Relaxed structures: Fm-3m K2Pt(110) on P-4m2 CdZnTe2(100) [zincblende (110)]

2 cells of K2Pt(110) on 3 of CdZnTe2(100), with [001] along [011]; the film is strained by +4.3% and +2.4% in the plane and −3.0% along its normal. The learned potential PET-MAD placed the film on the substrate, for up to three pairs of terminations. DFT then relaxed up to 6 Å on each side of the interface, with the rest of the substrate held and the rest of the film rigid, and the same atoms of each slab alone.

The interface (15 Cd, 36 K, 18 Pt, 30 Te and 15 Zn atoms), relaxed in r2SCAN+rVV10:
114
Lattice="4.4305 6.3806 0 -8.861 6.3806 0 0 0 56" pbc="T T F"
Te -2.219 4.465 6.938
Te 2.211 4.465 6.938
Te -2.219 10.846 6.938
Cd -4.434 5.92 7.657
Cd -0.004 5.92 7.657
Cd -4.434 12.3 7.657
Zn -2.218 3.23 9.244
Zn 2.213 3.23 9.244
Zn -2.218 9.61 9.244
Te -0.003 1.747 9.303
Te -4.434 8.128 9.303
Te -0.003 8.128 9.303
Cd 0 0 11.507
Te -2.215 4.653 11.507
Te 2.215 4.653 11.507
Cd -4.43 6.381 11.507
Cd 0 6.381 11.507
Te -2.215 11.034 11.507
Te 0 1.727 13.722
Zn -2.215 3.19 13.722
Zn 2.215 3.19 13.722
Te -4.431 8.108 13.722
Te 0 8.108 13.722
Zn -2.215 9.571 13.722
Cd 0 0 15.938
Te -2.215 4.653 15.938
Te 2.215 4.653 15.938
Cd -4.43 6.381 15.938
Cd 0 6.381 15.938
Te -2.215 11.034 15.938
Te 0 1.727 18.153
Zn -2.215 3.19 18.153
Zn 2.215 3.19 18.153
Te -4.431 8.108 18.153
Te 0 8.108 18.153
Zn -2.215 9.571 18.153
Cd 0 0 20.368
Te -2.215 4.653 20.368
Te 2.215 4.653 20.368
Cd -4.43 6.381 20.368
Cd 0 6.381 20.368
Te -2.215 11.034 20.368
Zn -2.144 3.13 22.509
Te -0.008 8.172 22.51
Zn -6.689 9.466 22.512
Te -4.406 8.099 22.577
Zn -2.241 9.624 22.606
Te -0.022 1.569 22.749
Te -2.179 4.755 24.633
Cd 0.199 6.308 24.56
Te 2.207 4.423 24.765
Te -2.231 11.145 24.817
Cd -4.448 6.499 24.872
Cd 4.245 6.286 25.238
Zn -2.071 2.687 26.157
Te 0.169 7.976 26.817
Zn -2.028 9.432 26.789
Te -4.199 8.046 27.178
Zn -6.069 10.033 27.36
Te 0.012 1.826 27.465
Pt 3.344 5.894 28.083
K -0.56 5.068 28.153
K -6.431 6.088 28.431
Pt -1.1 9.588 29.047
K 1.628 8.258 29.725
K -4.033 10.028 29.963
K -2.329 7.323 30.93
K 1.847 4.253 31.058
K 0.089 1.134 31.166
Pt -1.269 4.243 31.212
Pt -5.69 7.601 31.273
K -4.48 4.675 31.535
K -2.393 2.636 33.743
K -6.824 5.826 33.743
K -0.153 5.879 33.743
Pt 3.16 5.853 33.746
Pt -1.27 9.043 33.746
K -4.584 9.069 33.743
K -0.153 1.093 36.313
K 2.037 4.231 36.313
K -4.584 4.284 36.313
Pt -1.27 4.258 36.316
Pt -5.701 7.448 36.316
K -2.393 7.421 36.313
K -2.393 2.636 38.883
K -6.824 5.826 38.883
K -0.153 5.879 38.883
Pt 3.16 5.853 38.886
Pt -1.27 9.043 38.886
K -4.584 9.069 38.883
K -0.153 1.093 41.453
K 2.037 4.231 41.453
K -4.584 4.284 41.453
Pt -1.27 4.258 41.456
Pt -5.701 7.448 41.456
K -2.393 7.421 41.453
K -2.393 2.636 44.023
K -6.824 5.826 44.023
K -0.153 5.879 44.023
Pt 3.16 5.853 44.026
Pt -1.27 9.043 44.026
K -4.584 9.069 44.023
K -0.141 1.112 46.54
K 2.027 4.213 46.536
K -4.571 4.302 46.54
K -2.404 7.403 46.536
Pt -1.276 4.256 46.668
Pt -5.706 7.446 46.668
Pt 3.157 5.848 48.951
Pt -1.273 9.039 48.951
K -2.46 2.518 49.114
K -6.891 5.709 49.114
K -0.078 5.993 49.113
K -4.508 9.184 49.113

The strained slab of Fm-3m K2Pt(110) alone (36 K and 18 Pt atoms), relaxed in r2SCAN+rVV10:
54
Lattice="4.4305 6.3806 0 -8.861 6.3806 0 0 0 33.6" pbc="T T F"
K -2.47 2.502 6.568
K -6.902 5.695 6.567
K -0.09 5.977 6.58
K -4.521 9.168 6.581
Pt 3.146 5.827 6.736
Pt -1.284 9.022 6.738
Pt -1.289 4.234 9.021
Pt -5.718 7.421 9.019
K -0.151 1.086 9.148
K 2.015 4.189 9.148
K -4.579 4.283 9.15
K -2.414 7.379 9.151
K -2.404 2.613 11.662
K -6.835 5.803 11.662
Pt 3.149 5.83 11.665
K -0.164 5.856 11.661
K -4.595 9.046 11.661
Pt -1.281 9.02 11.665
K -0.164 1.07 14.231
Pt -1.281 4.235 14.235
K 2.026 4.208 14.232
K -4.595 4.261 14.231
Pt -5.712 7.425 14.235
K -2.404 7.398 14.232
K -2.404 2.613 16.802
K -6.835 5.803 16.802
Pt 3.149 5.83 16.805
K -0.164 5.856 16.801
K -4.595 9.046 16.801
Pt -1.281 9.02 16.805
K -0.164 1.07 19.371
Pt -1.281 4.235 19.374
K 2.026 4.208 19.372
K -4.595 4.261 19.371
Pt -5.712 7.425 19.374
K -2.404 7.398 19.372
K -2.404 2.613 21.942
K -6.835 5.803 21.942
Pt 3.149 5.83 21.944
K -0.164 5.856 21.941
K -4.595 9.046 21.941
Pt -1.281 9.02 21.944
K -0.151 1.089 24.458
K 2.016 4.189 24.455
K -4.582 4.279 24.458
K -2.414 7.38 24.455
Pt -1.286 4.233 24.587
Pt -5.717 7.423 24.587
Pt 3.147 5.825 26.869
Pt -1.284 9.016 26.869
K -2.471 2.495 27.033
K -6.902 5.686 27.033
K -0.088 5.97 27.031
K -4.519 9.16 27.031

The interface (15 Cd, 36 K, 18 Pt, 30 Te and 15 Zn atoms), relaxed in r2SCAN+rVV10:
114
Lattice="4.4305 6.3806 0 -8.861 6.3806 0 0 0 56" pbc="T T F"
Te -0.002 1.645 6.557
Te -4.432 8.025 6.557
Te -0.002 8.025 6.557
Zn -2.219 2.778 7.346
Zn -6.649 9.159 7.346
Zn -2.218 9.159 7.346
Cd 0.002 0.088 8.901
Cd -4.429 6.468 8.901
Cd 0.001 6.468 8.901
Te -2.216 4.718 9.071
Te 2.215 4.718 9.071
Te -2.216 11.098 9.071
Te 0 1.727 11.226
Zn -2.215 3.19 11.226
Zn 2.215 3.19 11.226
Te -4.431 8.108 11.226
Te 0 8.108 11.226
Zn -2.215 9.571 11.226
Cd 0 0 13.441
Te -2.215 4.653 13.441
Te 2.215 4.653 13.441
Cd -4.43 6.381 13.441
Cd 0 6.381 13.441
Te -2.215 11.034 13.441
Te 0 1.727 15.656
Zn -2.215 3.19 15.656
Zn 2.215 3.19 15.656
Te -4.431 8.108 15.656
Te 0 8.108 15.656
Zn -2.215 9.571 15.656
Cd 0 0 17.872
Te -2.215 4.653 17.872
Te 2.215 4.653 17.872
Cd -4.43 6.381 17.872
Cd 0 6.381 17.872
Te -2.215 11.034 17.872
Te 0 1.727 20.087
Zn -2.215 3.19 20.087
Zn 2.215 3.19 20.087
Te -4.431 8.108 20.087
Te 0 8.108 20.087
Zn -2.215 9.571 20.087
Te -2.233 11.083 22.216
Te 2.209 4.633 22.284
Cd -4.398 6.357 22.255
Cd 0.023 6.386 22.311
Cd -0.048 0.044 22.358
Te -2.183 4.635 22.36
Zn -2.096 9.5 24.301
Te -4.44 8.19 24.417
Zn 2.086 3.195 24.489
Te 0.095 8.073 24.539
Te -0.057 1.645 24.686
Zn -2.183 3.262 24.681
Cd -4.39 5.862 25.82
Te -2.168 10.824 26.519
Te 2.1 4.472 26.745
Cd -4.452 12.396 26.721
Te -2.159 4.729 26.97
Cd 0.133 6.552 26.959
K -2.717 8.114 28.536
K -0.025 2.512 28.697
Pt 0.571 8.332 28.851
Pt -8.058 5.805 29.23
K -4.98 4.921 29.36
K 2.204 5.873 29.806
K -4.665 10.01 31.45
K -2.5 3.578 31.456
K -0.586 6.816 31.527
Pt -3.726 6.86 31.507
Pt 0.709 3.758 31.614
K -6.963 7.179 31.744
K -0.391 2.044 34.097
K -4.821 5.234 34.097
K 1.85 5.287 34.096
K -2.581 8.477 34.096
Pt 0.732 8.451 34.1
Pt -3.698 11.642 34.1
K -2.581 3.692 36.666
Pt 0.732 3.666 36.67
K -0.391 6.829 36.667
K -7.011 6.882 36.666
Pt -3.698 6.856 36.67
K -4.821 10.02 36.667
K -0.391 2.044 39.237
K -4.821 5.234 39.237
K 1.85 5.287 39.236
K -2.581 8.477 39.236
Pt 0.732 8.451 39.24
Pt -3.698 11.642 39.24
K -2.581 3.692 41.806
Pt 0.732 3.666 41.81
K -0.391 6.829 41.807
K -7.011 6.882 41.806
Pt -3.698 6.856 41.81
K -4.821 10.02 41.807
K -0.391 2.044 44.377
K -4.821 5.234 44.377
K 1.85 5.287 44.376
K -2.581 8.477 44.376
Pt 0.732 8.451 44.38
Pt -3.698 11.642 44.38
K -2.568 3.71 46.894
K -0.401 6.811 46.89
K -6.999 6.901 46.894
K -4.831 10.001 46.89
Pt 0.728 3.664 47.022
Pt -3.703 6.854 47.022
Pt 0.73 8.447 49.305
Pt -3.701 11.637 49.305
K -0.457 1.926 49.468
K -4.888 5.117 49.468
K 1.925 5.401 49.466
K -2.505 8.591 49.466
